Relaxed surfaces of GeGa3Cu12 (Pmm2)

Miller indices refer to the conventional cell with roughly a = 5.2 Å, b = 4.2 Å, c = 8.9 Å. A slab's termination, or an adsorbate's site, needn't be the most stable one. Unless it was free, the lattice is the bulk crystal's, which may come from another functional.

A (001) slab (12 Cu, 3 Ga and 1 Ge atoms), relaxed in RPBE with the first 8 atoms held:
16
Lattice="4.2782 0 0 0 5.3175 0 0 0 21.8497" pbc="T T F"
Cu 2.139 0 5.921
Ga 2.139 2.659 5.872
Cu 0 1.336 6.548
Cu 0 3.982 6.548
Cu 2.139 1.323 8.117
Cu 2.139 3.995 8.117
Ga 0 0 8.894
Cu 0 2.659 8.903
Ga 2.139 2.659 10.449
Cu 2.139 0 10.464
Cu 0 1.323 11.18
Cu 0 3.995 11.18
Cu 2.139 1.315 12.775
Cu 2.139 4.002 12.775
Cu 0 2.659 13.375
Ge 0 0 13.453

A (001) slab (12 Cu, 3 Ga and 1 Ge atoms), relaxed in RPBE with the first 8 atoms held:
16
Lattice="4.2782 0 0 0 5.3175 0 0 0 21.8497" pbc="T T F"
Ge 0 0 5.88
Cu 0 2.659 5.944
Cu 2.139 1.314 6.573
Cu 2.139 4.004 6.573
Cu 0 1.335 8.134
Cu 0 3.982 8.134
Cu 2.139 0 8.917
Ga 2.139 2.659 8.905
Ga 0 0 10.487
Cu 0 2.659 10.472
Cu 2.139 1.33 11.177
Cu 2.139 3.987 11.177
Cu 0 1.338 12.798
Cu 0 3.979 12.798
Cu 2.139 0 13.384
Ga 2.139 2.659 13.45

A (001) slab with CO2H added as an adsorbate (1 C, 24 Cu, 6 Ga, 2 Ge, 1 H and 2 O atoms), relaxed in RPBE with the first 16 atoms held:
36
Lattice="4.2782 5.3175 0 -4.2782 5.3175 0 0 0 21.8497" pbc="T T F"
Ge 0 0 5.88
Cu 0 2.659 5.944
Ge 0 5.318 5.88
Cu 0 7.976 5.944
Cu -2.139 4.004 6.573
Cu 2.139 4.004 6.573
Cu -2.139 6.631 6.573
Cu 2.139 6.631 6.573
Cu 0 1.335 8.134
Cu 0 3.982 8.134
Cu 0 6.653 8.134
Cu 0 9.3 8.134
Ga -2.139 2.659 8.905
Ga 2.139 2.659 8.905
Cu -2.139 5.318 8.917
Cu 2.139 5.318 8.917
Cu 0.004 2.678 10.437
Cu -0.002 7.995 10.437
Ga 0.015 0.023 10.482
Ga -0.014 5.34 10.482
Cu 2.14 4.005 11.142
Cu -2.138 6.63 11.244
Cu 2.141 6.668 11.158
Cu -2.138 3.998 11.293
Cu 0.003 4.014 12.743
Cu 0.001 9.333 12.743
Cu -0.017 1.402 12.766
Cu 0.021 6.72 12.766
Ga 2.142 2.724 13.429
Cu 2.141 5.329 13.357
Cu -2.137 5.43 13.568
Ga 2.141 7.936 13.592
C -2.139 4.635 15.389
O -2.14 3.38 15.556
H -2.136 6.276 16.323
O -2.141 5.329 16.549

A (001) slab with CO2H added as an adsorbate (1 C, 24 Cu, 6 Ga, 2 Ge, 1 H and 2 O atoms), relaxed in RPBE with the first 16 atoms held:
36
Lattice="4.2782 5.3175 0 -4.2782 5.3175 0 0 0 21.8497" pbc="T T F"
Ga -2.139 2.659 5.872
Ga 2.139 2.659 5.872
Cu -2.139 5.318 5.921
Cu 2.139 5.318 5.921
Cu 0 1.336 6.548
Cu 0 3.982 6.548
Cu 0 6.653 6.548
Cu 0 9.3 6.548
Cu -2.139 3.995 8.117
Cu 2.139 3.995 8.117
Cu -2.139 6.641 8.117
Cu 2.139 6.641 8.117
Ga 0 0 8.894
Cu 0 2.659 8.903
Ga 0 5.318 8.894
Cu 0 7.976 8.903
Cu -2.139 5.297 10.432
Cu 2.139 5.297 10.432
Ga -2.12 7.959 10.456
Ga 2.12 7.959 10.456
Cu 0 1.321 11.117
Cu 0 3.978 11.156
Cu 0 6.625 11.241
Cu 0 9.297 11.34
Cu -2.149 3.964 12.748
Cu 2.149 3.964 12.748
Cu -2.166 6.552 12.757
Cu 2.166 6.552 12.757
Cu 0 2.624 13.364
Ge 0 5.216 13.435
Cu 0 7.804 13.508
Ge 0 0.058 13.586
C 0 9.837 15.482
O 0 8.602 15.588
O 0 10.632 16.574
H 0 10.046 17.363

A (001) slab with CO2H added as an adsorbate (1 C, 24 Cu, 6 Ga, 2 Ge, 1 H and 2 O atoms), relaxed in RPBE with the first 16 atoms held:
36
Lattice="4.2782 5.3175 0 -4.2782 5.3175 0 0 0 21.8497" pbc="T T F"
Ge 0 0 5.88
Cu 0 2.659 5.944
Ge 0 5.318 5.88
Cu 0 7.976 5.944
Cu -2.139 4.004 6.573
Cu 2.139 4.004 6.573
Cu -2.139 6.631 6.573
Cu 2.139 6.631 6.573
Cu 0 1.335 8.134
Cu 0 3.982 8.134
Cu 0 6.653 8.134
Cu 0 9.3 8.134
Ga -2.139 2.659 8.905
Ga 2.139 2.659 8.905
Cu -2.139 5.318 8.917
Cu 2.139 5.318 8.917
Cu -0.002 2.67 10.433
Cu 0.002 7.987 10.433
Ga -0.01 0.016 10.476
Ga 0.01 5.334 10.476
Cu -2.139 3.997 11.138
Cu 2.139 6.636 11.234
Cu -2.139 6.683 11.2
Cu 2.139 3.989 11.34
Cu -0.003 3.999 12.734
Cu 0.003 9.317 12.734
Cu 0.02 1.388 12.762
Cu -0.02 6.706 12.762
Ga -2.139 2.724 13.442
Cu -2.139 5.313 13.359
Cu 2.139 5.456 13.524
Ga -2.139 7.899 13.65
C 2.139 3.513 15.536
O 2.139 4.756 15.549
H -2.139 7.25 16.591
O 2.139 2.896 16.743

A (001) slab with CO2H added as an adsorbate (1 C, 24 Cu, 6 Ga, 2 Ge, 1 H and 2 O atoms), relaxed in RPBE with the first 16 atoms held:
36
Lattice="4.2782 5.3175 0 -4.2782 5.3175 0 0 0 21.8497" pbc="T T F"
Ge 0 0 5.88
Cu 0 2.659 5.944
Ge 0 5.318 5.88
Cu 0 7.976 5.944
Cu -2.139 4.004 6.573
Cu 2.139 4.004 6.573
Cu -2.139 6.631 6.573
Cu 2.139 6.631 6.573
Cu 0 1.335 8.134
Cu 0 3.982 8.134
Cu 0 6.653 8.134
Cu 0 9.3 8.134
Ga -2.139 2.659 8.905
Ga 2.139 2.659 8.905
Cu -2.139 5.318 8.917
Cu 2.139 5.318 8.917
Cu -0.004 2.666 10.434
Cu 0.004 7.983 10.434
Ga -0.006 0.013 10.477
Ga 0.006 5.33 10.477
Cu -2.139 3.995 11.142
Cu 2.139 6.622 11.248
Cu -2.139 6.678 11.189
Cu 2.139 3.999 11.286
Cu 0 3.988 12.739
Cu 0 9.306 12.739
Cu 0.021 1.381 12.761
Cu -0.021 6.698 12.761
Ga -2.139 2.709 13.43
Cu -2.139 5.324 13.354
Cu 2.139 5.364 13.534
Ga -2.139 7.968 13.634
O 2.139 5.183 15.57
O 2.139 2.897 15.658
C 2.139 4.074 16.169
H 2.139 4.1 17.278

A (001) slab with CO2H added as an adsorbate (1 C, 24 Cu, 6 Ga, 2 Ge, 1 H and 2 O atoms), relaxed in RPBE with the first 16 atoms held:
36
Lattice="4.2782 5.3175 0 -4.2782 5.3175 0 0 0 21.8497" pbc="T T F"
Ga -2.139 2.659 5.872
Ga 2.139 2.659 5.872
Cu -2.139 5.318 5.921
Cu 2.139 5.318 5.921
Cu 0 1.336 6.548
Cu 0 3.982 6.548
Cu 0 6.653 6.548
Cu 0 9.3 6.548
Cu -2.139 3.995 8.117
Cu 2.139 3.995 8.117
Cu -2.139 6.641 8.117
Cu 2.139 6.641 8.117
Ga 0 0 8.894
Cu 0 2.659 8.903
Ga 0 5.318 8.894
Cu 0 7.976 8.903
Ga -2.13 2.67 10.448
Ga 2.13 2.67 10.448
Cu -2.137 5.326 10.445
Cu 2.137 5.326 10.445
Cu 0 9.317 11.125
Cu 0 6.652 11.157
Cu 0 1.35 11.258
Cu 0 3.974 11.275
Cu -2.143 6.65 12.745
Cu 2.143 6.65 12.745
Cu -2.159 4.056 12.764
Cu 2.159 4.056 12.764
Ge 0 5.393 13.427
Cu 0 8.022 13.353
Cu 0 2.674 13.553
Ge 0 10.632 13.592
O 0 2.502 15.593
O 0 0.213 15.666
C 0 1.391 16.184
H 0 1.402 17.292
